Relaxed structures from a DFT study of these cases:
- bulk tetragonal (P4mm) BaTiO3; at -2% biaxial strain in its (001) plane
- bulk cubic perovskite SrRuO3; stress-free
- a shorted capacitor of tetragonal (P4mm) BaTiO3 (001) between SrO-ended SrRuO3(001) electrodes; 17 cation planes thick, ending in TiO2, at -2% biaxial strain, cubic perovskite SrRuO3 strained to fit the film, abrupt single-domain model

They can include metastable forms, forms that only their symmetry keeps from distorting, and reference structures, such as a clean host or a free molecule. Many lattices were held, and may come from another functional. Learned potentials proposed many of the starting structures, and made any amorphous part.

A periodic stack of film and electrode (8 Ba, 36 O, 3 Ru, 4 Sr and 9 Ti atoms), relaxed in r2SCAN+rVV10 with its third lattice vector free:
60
Lattice="3.8859 0 0 0 3.8859 0 0 0 49.0014" pbc="T T T"
Ba 0 0 0.088
O 1.943 0 2.074
O 0 1.943 2.074
Ti 1.943 1.943 2.22
O 1.943 1.943 4.077
Ba 0 0 4.208
O 1.943 0 6.205
O 0 1.943 6.205
Ti 1.943 1.943 6.354
O 1.943 1.943 8.21
Ba 0 0 8.34
O 1.943 0 10.342
O 0 1.943 10.342
Ti 1.943 1.943 10.492
O 1.943 1.943 12.348
Ba 0 0 12.477
O 1.943 0 14.479
O 0 1.943 14.479
Ti 1.943 1.943 14.63
O 1.943 1.943 16.486
Ba 0 0 16.614
O 1.943 0 18.614
O 0 1.943 18.614
Ti 1.943 1.943 18.765
O 1.943 1.943 20.62
Ba 0 0 20.751
O 1.943 0 22.753
O 0 1.943 22.753
Ti 1.943 1.943 22.905
O 1.943 1.943 24.761
Ba 0 0 24.891
O 1.943 0 26.894
O 0 1.943 26.894
Ti 1.943 1.943 27.045
O 1.943 1.943 28.903
Ba 0 0 29.035
O 1.943 0 31.037
O 0 1.943 31.037
Ti 1.943 1.943 31.154
O 1.943 1.943 32.98
Sr 0 0 33.107
O 1.943 0 34.958
O 0 1.943 34.958
Ru 1.943 1.943 35.022
O 1.943 1.943 37.001
Sr 0 0 37.051
O 1.943 0 38.999
O 0 1.943 38.999
Ru 1.943 1.943 39.03
O 1.943 1.943 41.006
Sr 0 0 41.059
O 1.943 0 43.004
O 0 1.943 43.004
Ru 1.943 1.943 43.07
O 1.943 1.943 45.008
Sr 0 0 45.129
O 1.943 0 46.935
O 0 1.943 46.935
Ti 1.943 1.943 47.077
O 1.943 1.943 48.952
